Relaxed structures: monolayer α-In2Se3 (octahedral In down) on Cd(0001)

The learned potential PET-MAD placed the sheet on the contact. DFT then relaxed the sheet and the contact's outer planes.

The sheet on a slab of the contact (Cd52In14Se21), relaxed in r2SCAN+rVV10:
87
Lattice="-2.0139 10.4646 0 -8.0557 -6.9764 0 0 0 32.5907" pbc="T T F"
Cd -7.901 -5.277 7.077
Cd -6.197 -2.862 7.077
Cd -1.549 -0.716 7.077
Cd -4.493 -0.447 7.077
Cd -7.436 -0.179 7.077
Cd -2.788 1.968 7.077
Cd -5.732 2.236 7.077
Cd -8.675 2.504 7.077
Cd -1.084 4.383 7.077
Cd -4.028 4.651 7.077
Cd -6.971 4.919 7.077
Cd -2.324 7.066 7.077
Cd -5.267 7.334 7.077
Cd -6.352 -4.561 9.917
Cd -4.647 -2.147 9.917
Cd -7.591 -1.878 9.917
Cd 0 0 9.917
Cd -2.943 0.268 9.917
Cd -5.887 0.537 9.917
Cd -8.83 0.805 9.917
Cd -1.239 2.683 9.917
Cd -4.183 2.952 9.917
Cd -7.126 3.22 9.917
Cd -2.479 5.367 9.917
Cd -5.422 5.635 9.917
Cd -3.718 8.05 9.917
Cd -7.901 -5.277 12.748
Cd -6.197 -2.862 12.748
Cd -1.549 -0.716 12.748
Cd -4.493 -0.447 12.748
Cd -7.436 -0.179 12.748
Cd -2.788 1.968 12.748
Cd -5.732 2.236 12.748
Cd -8.675 2.504 12.748
Cd -1.084 4.383 12.748
Cd -4.028 4.651 12.748
Cd -6.971 4.919 12.748
Cd -2.324 7.066 12.748
Cd -5.267 7.334 12.748
Cd -4.645 -2.14 15.549
Cd -8.829 0.802 15.485
Cd -7.117 3.222 15.534
Cd -3.716 8.058 15.539
Cd -6.359 -4.557 15.646
Cd -5.87 0.545 15.621
Cd -5.414 5.632 15.604
Cd -8.054 -6.972 15.742
Cd -7.598 -1.877 15.664
Cd -2.939 0.26 15.942
Cd -2.482 5.375 15.857
Cd -1.237 2.687 15.996
Cd -4.188 2.954 15.966
Se -4.898 -4.072 18.738
Se -6.883 -0.584 18.745
Se -8.941 2.923 18.746
Se -2.875 -0.548 18.807
Se -4.857 2.915 18.829
Se -2.86 6.352 18.767
Se -0.874 2.896 18.865
In -8.904 0.582 20.096
In -6.923 4.083 20.128
In -4.89 7.539 20.114
In -6.878 -2.889 20.157
In -4.9 0.578 20.187
In -0.849 0.561 20.218
In -2.872 4.08 20.25
Se -6.889 -5.222 21.804
Se -4.872 -1.752 21.791
Se -8.894 -1.723 21.803
Se -2.876 1.732 21.841
Se -6.916 1.754 21.774
Se -4.91 5.243 21.8
Se -2.872 8.688 21.776
In -6.896 -5.234 24.344
In -8.916 -1.749 24.342
In -4.89 -1.744 24.336
In -6.894 1.742 24.318
In -4.88 5.231 24.342
In -2.871 8.726 24.32
In -2.87 1.743 24.376
Se -4.882 -4.069 25.562
Se -6.903 -0.578 25.556
Se -2.872 -0.595 25.567
Se -8.907 2.901 25.55
Se -4.894 2.906 25.571
Se -0.849 2.908 25.578
Se -2.869 6.404 25.557

The sheet on a slab of the contact (Cd65In14Se21), relaxed in r2SCAN+rVV10:
100
Lattice="-2.0139 10.4646 0 -8.0557 -6.9764 0 0 0 35.4658" pbc="T T F"
Cd -6.352 -4.561 7.208
Cd -4.647 -2.147 7.208
Cd -7.591 -1.878 7.208
Cd 0 0 7.208
Cd -2.943 0.268 7.208
Cd -5.887 0.537 7.208
Cd -8.83 0.805 7.208
Cd -1.239 2.683 7.208
Cd -4.183 2.952 7.208
Cd -7.126 3.22 7.208
Cd -2.479 5.367 7.208
Cd -5.422 5.635 7.208
Cd -3.718 8.05 7.208
Cd -7.901 -5.277 10.032
Cd -6.197 -2.862 10.032
Cd -1.549 -0.716 10.032
Cd -4.493 -0.447 10.032
Cd -7.436 -0.179 10.032
Cd -2.788 1.968 10.032
Cd -5.732 2.236 10.032
Cd -8.675 2.504 10.032
Cd -1.084 4.383 10.032
Cd -4.028 4.651 10.032
Cd -6.971 4.919 10.032
Cd -2.324 7.066 10.032
Cd -5.267 7.334 10.032
Cd -6.352 -4.561 12.788
Cd -4.647 -2.147 12.788
Cd -7.591 -1.878 12.788
Cd 0 0 12.788
Cd -2.943 0.268 12.788
Cd -5.887 0.537 12.788
Cd -8.83 0.805 12.788
Cd -1.239 2.683 12.788
Cd -4.183 2.952 12.788
Cd -7.126 3.22 12.788
Cd -2.479 5.367 12.788
Cd -5.422 5.635 12.788
Cd -3.718 8.05 12.788
Cd -7.901 -5.277 15.581
Cd -6.197 -2.862 15.581
Cd -1.549 -0.716 15.581
Cd -4.493 -0.447 15.581
Cd -7.436 -0.179 15.581
Cd -2.788 1.968 15.581
Cd -5.732 2.236 15.581
Cd -8.675 2.504 15.581
Cd -1.084 4.383 15.581
Cd -4.028 4.651 15.581
Cd -6.971 4.919 15.581
Cd -2.324 7.066 15.581
Cd -5.267 7.334 15.581
Cd -8.826 0.802 18.325
Cd -4.643 -2.14 18.386
Cd -5.869 0.545 18.445
Cd -7.116 3.224 18.367
Cd -5.411 5.634 18.428
Cd -3.714 8.059 18.365
Cd -6.353 -4.558 18.481
Cd -7.592 -1.878 18.487
Cd -10.064 3.49 18.575
Cd -2.938 0.264 18.735
Cd -2.475 5.376 18.68
Cd -1.235 2.685 18.781
Cd -4.181 2.958 18.752
Se -4.904 -4.078 21.531
Se -6.89 -0.593 21.538
Se -8.944 2.916 21.541
Se -2.876 -0.554 21.595
Se -4.861 2.907 21.616
Se -2.865 6.346 21.561
Se -0.878 2.891 21.654
In -8.909 0.575 22.895
In -6.923 4.076 22.924
In -4.896 7.535 22.912
In -6.883 -2.898 22.956
In -4.903 0.57 22.976
In -0.853 0.557 23.01
In -2.877 4.071 23.042
Se -6.892 -5.23 24.595
Se -4.877 -1.757 24.584
Se -8.9 -1.731 24.595
Se -6.918 1.747 24.562
Se -2.88 1.725 24.631
Se -4.911 5.236 24.592
Se -2.875 8.683 24.567
In -6.897 -5.234 27.14
In -8.916 -1.752 27.138
In -4.893 -1.746 27.133
In -6.895 1.741 27.113
In -4.882 5.227 27.139
In -2.873 8.724 27.116
In -2.871 1.74 27.17
Se -8.908 2.901 28.345
Se -4.883 -4.071 28.358
Se -6.906 -0.579 28.352
Se -2.874 -0.597 28.362
Se -4.894 2.902 28.367
Se -0.85 2.905 28.375
Se -2.87 6.4 28.351
